Relaxed point defects in InGaSb2 (Pmc21)

Each is one defect in a periodic cell, named by the atoms that it adds and removes. Nearby atoms may have rearranged, and its site needn't be the most stable one. Unless it was free, the lattice is the bulk crystal's, which may come from another functional.

Sb in place of one In atom (Ga24In23Sb49, charge +2), relaxed in r2SCAN+rVV10:
96
Lattice="13.3084 -7.7213 0 13.3084 7.7213 0 0 -7.7213 14.6828" pbc="T T T"
Sb 13.309 -5.172 0
Ga 11.028 -1.253 0.028
Ga 15.587 -1.253 0.028
Ga 6.639 -1.245 0.006
Ga 19.976 -1.246 0.005
In 8.874 2.541 0.016
In 13.308 2.532 0.028
In 17.744 2.542 0.016
Ga 11.121 6.418 0.03
Ga 15.493 6.416 0.032
In 8.835 -5.119 0.058
In 17.782 -5.119 0.059
Sb 2.22 -1.207 2.67
Sb 6.651 -1.174 2.653
Sb 11.067 -1.163 2.668
Sb 15.552 -1.164 2.668
Sb 19.968 -1.174 2.653
Sb 24.4 -1.206 2.668
Sb 8.873 2.498 2.831
Sb 13.309 2.492 2.839
Sb 17.746 2.498 2.831
Sb 8.85 -5.212 2.858
Sb 13.309 -5.23 2.889
Sb 17.769 -5.213 2.859
Ga 11.033 -6.493 3.649
Ga 15.586 -6.493 3.65
In 4.455 -2.546 3.694
In 8.858 -2.524 3.704
In 13.31 -2.467 3.673
In 17.761 -2.525 3.704
In 22.165 -2.545 3.693
Ga 6.673 1.258 3.675
Ga 11.089 1.285 3.668
Ga 15.53 1.284 3.667
Ga 19.946 1.257 3.674
In 13.309 5.17 3.703
Sb 6.655 -6.538 6.326
Sb 11.1 -6.53 6.309
Sb 15.519 -6.53 6.31
Sb 19.964 -6.538 6.327
Sb 11.085 1.184 6.32
Sb 15.537 1.183 6.32
Sb 13.309 -10.208 6.517
Sb 4.438 -2.491 6.511
Sb 8.868 -2.485 6.518
Sb 13.309 -2.499 6.501
Sb 17.749 -2.485 6.518
Sb 22.179 -2.49 6.509
Ga 11.089 -8.982 7.317
Ga 15.528 -8.983 7.318
In 8.872 -5.178 7.345
In 17.747 -5.178 7.345
Ga 6.651 -1.257 7.334
Ga 11.088 -1.256 7.32
Ga 15.529 -1.257 7.321
Ga 19.967 -1.257 7.333
In 13.311 2.536 7.32
In 4.438 -5.18 7.357
In 13.31 -5.181 7.369
In 22.182 -5.18 7.355
Sb 6.649 -8.891 9.989
Sb 11.081 -8.884 9.983
Sb 15.537 -8.884 9.983
Sb 19.968 -8.891 9.99
Sb 11.089 -1.181 9.988
Sb 15.528 -1.181 9.989
Sb 13.309 -12.943 10.155
Sb 4.437 -5.22 10.188
Sb 8.872 -5.224 10.174
Sb 13.308 -5.228 10.187
Sb 17.744 -5.224 10.174
Sb 22.179 -5.219 10.186
In 13.309 -10.258 10.951
In 8.867 -10.247 11.006
In 17.751 -10.248 11.007
Ga 6.655 -6.453 10.996
Ga 19.961 -6.453 10.996
Ga 2.204 -6.446 10.957
Ga 11.087 -6.45 10.998
Ga 15.529 -6.45 10.998
Ga 24.412 -6.445 10.954
In 8.868 -2.535 11.012
In 13.309 -2.533 11.009
In 17.75 -2.536 11.013
Sb 2.265 -6.557 13.665
Sb 24.353 -6.556 13.664
Sb 6.636 -6.528 13.658
Sb 11.102 -6.548 13.656
Sb 15.515 -6.547 13.657
Sb 19.982 -6.529 13.658
Sb 8.846 -10.19 13.828
Sb 17.769 -10.191 13.828
Sb 13.308 -10.134 13.824
Sb 8.884 -2.468 13.837
Sb 13.307 -2.512 13.832
Sb 17.731 -2.467 13.837

Sb in place of one Ga atom (Ga23In24Sb49, charge +2), relaxed in r2SCAN+rVV10:
96
Lattice="13.3084 -7.7213 0 13.3084 7.7213 0 0 -7.7213 14.6828" pbc="T T T"
Ga 2.216 -1.272 0.004
Sb 15.525 -1.257 0.006
Ga 11.028 -1.216 0.023
Ga 20.024 -1.214 0.023
In 8.872 2.543 0.027
In 22.181 2.543 0.027
In 13.316 -5.275 0.051
In 4.429 2.449 0.053
In 13.233 2.576 0.052
In 17.821 2.578 0.055
Sb 6.66 -1.176 2.647
Sb 24.397 -1.177 2.648
Sb 2.221 -1.179 2.654
Sb 11.072 -1.161 2.664
Sb 19.983 -1.16 2.663
Sb 8.878 -5.225 2.84
Sb 8.87 2.498 2.84
Sb 13.31 -5.252 2.854
Sb 17.744 -5.252 2.855
Sb 15.53 -1.171 2.857
Sb 13.285 2.514 2.856
Sb 17.768 2.516 2.858
Ga 11.08 -6.469 3.673
Ga 15.527 -6.473 3.685
In 13.227 -2.581 3.706
In 17.832 -2.583 3.709
In 4.444 -2.509 3.695
In 8.86 -2.541 3.692
In 22.196 -2.539 3.693
Ga 6.667 1.253 3.673
Ga 11.077 1.273 3.686
Ga 19.977 1.274 3.685
Ga 15.526 1.366 3.679
In 13.306 5.21 3.694
Sb 6.66 -6.54 6.333
Sb 11.084 -6.54 6.323
Sb 15.528 -6.533 6.335
Sb 19.968 -6.539 6.323
Sb 11.085 1.179 6.334
Sb 15.528 1.181 6.332
Sb 13.305 -10.21 6.513
Sb 4.442 -2.488 6.514
Sb 8.872 -2.493 6.509
Sb 13.306 -2.49 6.524
Sb 17.749 -2.49 6.526
Sb 22.181 -2.493 6.51
Ga 11.086 -8.979 7.324
Ga 15.527 -8.982 7.309
In 4.445 -5.179 7.348
In 13.301 -5.189 7.348
In 17.754 -5.188 7.35
Ga 6.66 -1.258 7.326
Ga 11.082 -1.261 7.335
Ga 15.527 -1.264 7.339
Ga 19.972 -1.259 7.337
In 13.301 2.542 7.348
In 8.875 -5.18 7.355
In 22.179 -5.18 7.354
Sb 6.656 -8.895 9.992
Sb 11.069 -8.887 9.983
Sb 15.527 -8.893 9.977
Sb 19.98 -8.888 9.985
Sb 11.087 -1.174 9.99
Sb 15.527 -1.18 9.993
Sb 13.306 -12.961 10.175
Sb 4.438 -5.242 10.174
Sb 8.87 -5.221 10.175
Sb 13.296 -5.212 10.173
Sb 17.756 -5.21 10.174
Sb 22.181 -5.222 10.175
In 13.301 -10.256 10.928
In 17.75 -10.259 10.93
Ga 15.526 -6.444 10.921
In 8.866 -10.259 11.018
Ga 2.217 -6.458 10.988
Ga 6.661 -6.456 10.994
Ga 19.966 -6.45 10.986
Ga 24.391 -6.457 10.993
Ga 11.085 -6.45 10.986
In 8.877 -2.536 11.018
In 13.303 -2.524 11.02
In 17.749 -2.523 11.023
Sb 2.219 -6.562 13.645
Sb 11.08 -6.532 13.644
Sb 19.972 -6.53 13.645
Sb 15.529 -6.358 13.612
Sb 6.671 -6.536 13.653
Sb 24.381 -6.538 13.652
Sb 13.166 -10.304 13.789
Sb 17.886 -10.303 13.79
Sb 8.863 -10.218 13.839
Sb 8.878 -2.497 13.839
Sb 13.308 -2.477 13.841
Sb 17.742 -2.476 13.844
Ga 6.654 -8.979 14.68
Ga 24.397 -8.981 14.68

One interstitial In atom (Ga24In25Sb48, charge +1), relaxed in r2SCAN+rVV10:
97
Lattice="13.3084 -7.7213 0 13.3084 7.7213 0 0 -7.7213 14.6828" pbc="T T T"
In 13.322 -5.169 0.027
Ga 6.654 -1.264 0.001
Ga 15.528 -1.266 0
In 4.436 2.546 0.002
In 17.751 2.546 0.004
In 22.17 2.555 0.026
Sb 2.222 -1.185 2.626
Sb 11.093 -1.164 2.638
Sb 19.962 -1.178 2.629
Sb 6.652 -1.173 2.656
Sb 15.533 -1.172 2.655
Sb 24.401 -1.165 2.651
Sb 8.869 -5.215 2.849
Sb 13.317 -5.217 2.848
Sb 17.752 -5.216 2.818
Sb 8.87 2.508 2.816
Sb 13.313 2.506 2.818
Sb 17.74 2.503 2.821
Ga 15.544 -6.462 3.611
Ga 6.657 1.275 3.644
Ga 11.09 1.284 3.624
Ga 15.525 1.274 3.646
Ga 19.949 1.265 3.617
Ga 11.092 -6.444 3.659
In 4.436 -2.534 3.673
In 8.879 -2.52 3.666
In 13.307 -2.521 3.668
In 17.75 -2.532 3.673
In 22.179 -2.525 3.669
In 13.312 5.194 3.671
Sb 6.539 -6.608 6.265
Sb 15.645 -6.609 6.261
Sb 11.093 -6.509 6.327
Sb 19.985 -6.523 6.305
Sb 15.507 1.201 6.306
Sb 11.091 1.274 6.28
Sb 13.309 -10.19 6.494
Sb 4.454 -2.5 6.495
Sb 8.858 -2.47 6.5
Sb 13.325 -2.466 6.502
Sb 17.729 -2.501 6.495
Sb 22.183 -2.468 6.492
Ga 11.092 -8.962 7.32
Ga 15.544 -9.021 7.328
In 8.714 -5.247 7.274
In 13.472 -5.246 7.273
Ga 19.947 -1.299 7.327
Ga 6.644 -1.235 7.328
Ga 15.54 -1.233 7.328
Ga 11.089 -1.132 7.306
In 4.4 -5.175 7.356
In 17.783 -5.176 7.354
In 22.175 -5.147 7.353
In 13.315 2.573 7.354
In 11.093 -3.841 8.658
Sb 6.646 -8.91 9.974
Sb 11.092 -8.901 9.977
Sb 15.54 -8.913 9.975
Sb 19.951 -8.877 9.983
Sb 15.546 -1.154 9.983
Sb 11.093 -1.066 10.035
Sb 13.323 -12.92 10.171
Sb 8.79 -5.25 10.179
Sb 13.392 -5.251 10.178
Sb 4.414 -5.214 10.17
Sb 17.768 -5.215 10.167
Sb 22.168 -5.195 10.17
In 17.752 -10.256 11.027
In 8.868 -10.232 11.027
In 13.317 -10.235 11.026
Ga 6.571 -6.499 11.029
Ga 11.09 -6.467 10.988
Ga 15.611 -6.501 11.029
Ga 2.21 -6.442 11.011
Ga 19.973 -6.443 11.008
Ga 24.399 -6.33 11.047
In 8.846 -2.502 11.039
In 13.342 -2.502 11.037
In 17.744 -2.535 11.025
Sb 11.093 -6.529 13.646
Sb 2.217 -6.536 13.662
Sb 6.648 -6.544 13.674
Sb 15.54 -6.545 13.675
Sb 19.969 -6.535 13.66
Sb 24.4 -6.512 13.69
Sb 8.871 -10.202 13.847
Sb 13.312 -10.205 13.846
Sb 17.743 -10.207 13.841
Sb 17.75 -2.487 13.839
Sb 8.879 -2.482 13.851
Sb 13.306 -2.486 13.851
Ga 2.224 -8.983 14.655
Ga 11.093 -8.973 14.657
Ga 19.96 -8.981 14.658
Ga 24.401 -8.967 14.674
In 8.873 -5.178 14.678
In 13.315 -5.182 14.68

Ga in place of one Sb atom (Ga25In24Sb47, charge -2), relaxed in r2SCAN+rVV10:
96
Lattice="13.3084 -7.7213 0 13.3084 7.7213 0 0 -7.7213 14.6828" pbc="T T T"
Ga 6.659 -1.267 0.001
Ga 11.11 -1.275 0.012
Ga 15.507 -1.275 0.011
Ga 19.957 -1.267 0.001
Ga 2.218 -1.24 0.01
Ga 24.398 -1.239 0.01
In 4.408 2.515 0.029
In 8.871 2.536 0.016
In 13.309 2.539 0.016
In 17.747 2.536 0.015
In 22.211 2.515 0.028
In 13.31 -5.189 0.273
Sb 6.66 -1.181 2.661
Sb 11.149 -1.204 2.671
Sb 15.467 -1.204 2.671
Sb 19.956 -1.181 2.661
Sb 2.226 -1.14 2.669
Sb 24.388 -1.14 2.67
Sb 8.874 2.482 2.84
Sb 13.307 2.494 2.843
Sb 17.737 2.483 2.84
Sb 8.899 -5.26 2.851
Ga 13.305 -5.264 2.867
Sb 17.713 -5.261 2.852
Ga 11.26 -6.351 3.591
Ga 15.35 -6.352 3.592
In 13.309 -2.788 3.606
In 8.896 -2.552 3.646
In 17.72 -2.552 3.646
Ga 11.091 1.237 3.649
Ga 6.639 1.273 3.646
Ga 19.972 1.274 3.645
In 4.422 -2.541 3.662
In 22.194 -2.542 3.662
Ga 15.522 1.237 3.65
In 13.307 5.202 3.653
Sb 6.659 -6.542 6.317
Sb 11.094 -6.545 6.283
Sb 15.521 -6.545 6.283
Sb 19.956 -6.542 6.318
Sb 11.09 1.169 6.319
Sb 15.525 1.169 6.319
Sb 13.308 -10.211 6.496
Sb 4.433 -2.494 6.499
Sb 8.876 -2.503 6.49
Sb 13.307 -2.49 6.461
Sb 17.739 -2.503 6.49
Sb 22.182 -2.494 6.499
Ga 11.09 -8.963 7.325
Ga 15.525 -8.963 7.326
In 4.436 -5.188 7.348
In 13.308 -5.182 7.337
In 22.18 -5.187 7.348
Ga 6.66 -1.27 7.324
Ga 11.104 -1.282 7.33
Ga 15.51 -1.283 7.33
Ga 19.955 -1.27 7.325
In 8.898 -5.199 7.351
In 17.718 -5.199 7.351
In 13.308 2.539 7.355
Sb 6.655 -8.904 9.993
Sb 11.093 -8.909 9.988
Sb 15.524 -8.909 9.989
Sb 19.961 -8.904 9.992
Sb 11.089 -1.182 9.991
Sb 15.527 -1.182 9.991
Sb 13.308 -12.956 10.179
Sb 4.433 -5.23 10.176
Sb 8.874 -5.23 10.181
Sb 13.308 -5.233 10.172
Sb 17.742 -5.23 10.181
Sb 22.182 -5.23 10.176
In 8.876 -10.259 11.038
In 13.309 -10.259 11.048
In 17.741 -10.26 11.038
Ga 2.219 -6.471 11.03
Ga 6.653 -6.46 11.011
Ga 11.094 -6.467 11.014
Ga 15.522 -6.467 11.014
Ga 19.962 -6.46 11.011
Ga 24.395 -6.471 11.029
In 8.874 -2.538 11.035
In 13.308 -2.545 11.033
In 17.743 -2.538 11.034
Sb 11.09 -6.551 13.673
Sb 15.528 -6.551 13.672
Sb 2.162 -6.517 13.673
Sb 6.645 -6.541 13.67
Sb 19.973 -6.541 13.67
Sb 24.457 -6.516 13.672
Sb 13.309 -10.266 13.857
Sb 8.88 -10.224 13.862
Sb 17.737 -10.225 13.862
Sb 8.876 -2.489 13.857
Sb 13.308 -2.487 13.859
Sb 17.741 -2.489 13.856

In in place of one Sb atom (Ga24In25Sb47, charge -2), relaxed in r2SCAN+rVV10:
96
Lattice="13.3084 -7.7213 0 13.3084 7.7213 0 0 -7.7213 14.6828" pbc="T T T"
Ga 6.661 -1.266 0.003
Ga 11.109 -1.268 0.007
Ga 15.511 -1.267 0.007
Ga 19.958 -1.266 0.002
Ga 2.22 -1.243 0.008
Ga 24.399 -1.24 0.007
In 4.414 2.514 0.031
In 8.875 2.538 0.011
In 13.311 2.54 0.015
In 17.749 2.537 0.009
In 22.21 2.514 0.03
In 13.315 -5.176 0.138
Sb 2.247 -1.17 2.669
Sb 6.668 -1.184 2.661
Sb 11.128 -1.17 2.666
Sb 15.493 -1.168 2.666
Sb 19.952 -1.184 2.661
Sb 24.371 -1.17 2.668
Sb 8.88 2.484 2.834
Sb 13.306 2.502 2.842
Sb 17.733 2.484 2.833
Sb 8.846 -5.266 2.852
In 13.303 -5.258 2.863
Sb 17.763 -5.266 2.852
Ga 11.141 -6.407 3.629
Ga 15.466 -6.409 3.63
In 13.311 -2.655 3.645
In 8.9 -2.558 3.648
In 17.72 -2.558 3.648
Ga 6.671 1.266 3.647
Ga 19.939 1.264 3.648
In 4.442 -2.555 3.661
In 22.178 -2.556 3.662
Ga 11.088 1.261 3.651
Ga 15.524 1.262 3.651
In 13.309 5.208 3.66
Sb 11.073 -6.56 6.309
Sb 15.544 -6.56 6.31
Sb 6.658 -6.547 6.317
Sb 19.959 -6.546 6.317
Sb 11.093 1.172 6.319
Sb 15.525 1.171 6.319
Sb 13.309 -10.212 6.503
Sb 4.437 -2.496 6.497
Sb 8.879 -2.505 6.491
Sb 13.309 -2.473 6.49
Sb 17.738 -2.505 6.491
Sb 22.179 -2.496 6.497
Ga 11.085 -8.976 7.339
Ga 15.531 -8.976 7.341
In 4.439 -5.188 7.341
In 13.309 -5.187 7.309
In 22.179 -5.188 7.342
Ga 6.662 -1.273 7.323
Ga 11.1 -1.276 7.338
Ga 15.518 -1.277 7.339
Ga 19.955 -1.273 7.324
In 8.887 -5.197 7.362
In 17.73 -5.197 7.362
In 13.309 2.539 7.361
Sb 6.66 -8.903 9.991
Sb 11.087 -8.909 9.993
Sb 15.534 -8.909 9.994
Sb 19.962 -8.903 9.99
Sb 11.086 -1.185 9.993
Sb 15.535 -1.185 9.994
Sb 13.309 -12.957 10.185
Sb 4.442 -5.226 10.166
Sb 8.871 -5.226 10.188
Sb 13.308 -5.232 10.152
Sb 17.746 -5.226 10.187
Sb 22.177 -5.226 10.167
In 8.874 -10.262 11.041
In 17.748 -10.262 11.041
In 13.31 -10.249 11.029
Ga 2.234 -6.471 11.012
Ga 6.654 -6.46 11.011
Ga 11.096 -6.463 11.006
Ga 15.521 -6.462 11.005
Ga 19.964 -6.46 11.009
Ga 24.385 -6.472 11.013
In 8.87 -2.536 11.037
In 13.31 -2.545 11.026
In 17.75 -2.536 11.037
Sb 2.188 -6.528 13.646
Sb 24.438 -6.525 13.647
Sb 6.649 -6.541 13.668
Sb 11.093 -6.546 13.665
Sb 15.529 -6.545 13.664
Sb 19.975 -6.542 13.667
Sb 13.311 -10.233 13.829
Sb 8.88 -10.225 13.865
Sb 17.739 -10.226 13.864
Sb 8.875 -2.486 13.856
Sb 13.309 -2.487 13.854
Sb 17.744 -2.487 13.856
